Relaxed structures from a DFT study of gaseous AlCl(OtBu); name: (tert-butoxo)chloroaluminium

They can include metastable forms and fragments. An ion may have rearranged or come apart. Learned potentials proposed many of the starting structures.

The neutral form of AlCl(OtBu) (1 Al, 4 C, 1 Cl, 9 H and 1 O atoms, doublet), relaxed in ωB97X-D3(BJ):
16
pbc="F F F"
Al -1.431 1.593 1.868
Cl -1.988 3.132 0.521
C 0.779 -1.516 0.492
C 0.082 -0.2 0.147
C -1.022 -0.427 -0.889
C 1.092 0.835 -0.354
O -0.514 0.285 1.355
H 0.05 -2.242 0.883
H 1.263 -1.948 -0.398
H 1.547 -1.349 1.263
H -0.605 -0.834 -1.824
H -1.765 -1.14 -0.502
H -1.531 0.521 -1.125
H 0.587 1.786 -0.588
H 1.857 1.022 0.416
H 1.598 0.481 -1.266

The cation of AlCl(OtBu) (1 Al, 4 C, 1 Cl, 9 H and 1 O atoms, charge +1, singlet), relaxed in ωB97X-D3(BJ):
16
pbc="F F F"
Al -1.628 1.243 0.879
Cl -3.443 2.098 1.023
C 0.639 -1.411 0.711
C 0.313 -0.033 0.155
C -0.947 -0.078 -0.744
C 1.484 0.609 -0.575
O -0.067 0.839 1.275
H -0.225 -1.845 1.239
H 0.941 -2.096 -0.095
H 1.468 -1.325 1.427
H -0.861 -0.692 -1.653
H -1.825 -0.551 -0.222
H -1.203 0.933 -1.167
H 1.219 1.606 -0.959
H 2.325 0.723 0.122
H 1.81 -0.02 -1.417

The anion of AlCl(OtBu) (1 Al, 4 C, 1 Cl, 9 H and 1 O atoms, charge -1, singlet), relaxed in ωB97X-D3(BJ):
16
pbc="F F F"
Al -1.46 1.561 2.103
Cl -1.821 2.979 0.263
C 0.776 -1.506 0.469
C 0.061 -0.177 0.173
C -1.036 -0.406 -0.88
C 1.079 0.85 -0.348
O -0.509 0.274 1.373
H 0.053 -2.239 0.86
H 1.252 -1.923 -0.437
H 1.551 -1.349 1.237
H -0.614 -0.797 -1.823
H -1.771 -1.132 -0.495
H -1.558 0.54 -1.085
H 0.574 1.806 -0.551
H 1.855 1.022 0.416
H 1.569 0.498 -1.274

The neutral form of Al(OtBu) (1 Al, 4 C, 9 H and 1 O atoms, singlet), relaxed in ωB97X-D3(BJ):
15
pbc="F F F"
Al -2.799 -1.501 -0.661
C 0.122 -0.171 1.475
C -0.134 -0.072 -0.031
C -0.259 1.393 -0.461
C 0.981 -0.769 -0.815
O -1.355 -0.724 -0.319
H 0.182 -1.227 1.781
H 1.067 0.325 1.748
H -0.698 0.307 2.033
H -1.081 1.881 0.086
H 0.672 1.945 -0.255
H -0.472 1.457 -1.539
H 0.775 -0.719 -1.896
H 1.045 -1.829 -0.523
H 1.956 -0.294 -0.623

The cation of Al(OtBu) (1 Al, 4 C, 9 H and 1 O atoms, charge +1, doublet), relaxed in ωB97X-D3(BJ):
15
pbc="F F F"
Al -2.724 -1.501 -0.669
C -0.112 0.223 1.474
C -0.097 -0.053 -0.023
C -0.097 1.227 -0.848
C 1.023 -1.002 -0.427
O -1.361 -0.746 -0.331
H -0.167 -0.715 2.047
H 0.814 0.743 1.762
H -0.962 0.867 1.747
H -0.947 1.871 -0.576
H 0.83 1.788 -0.657
H -0.142 1.002 -1.924
H 0.978 -1.229 -1.503
H 0.968 -1.941 0.145
H 1.996 -0.534 -0.218
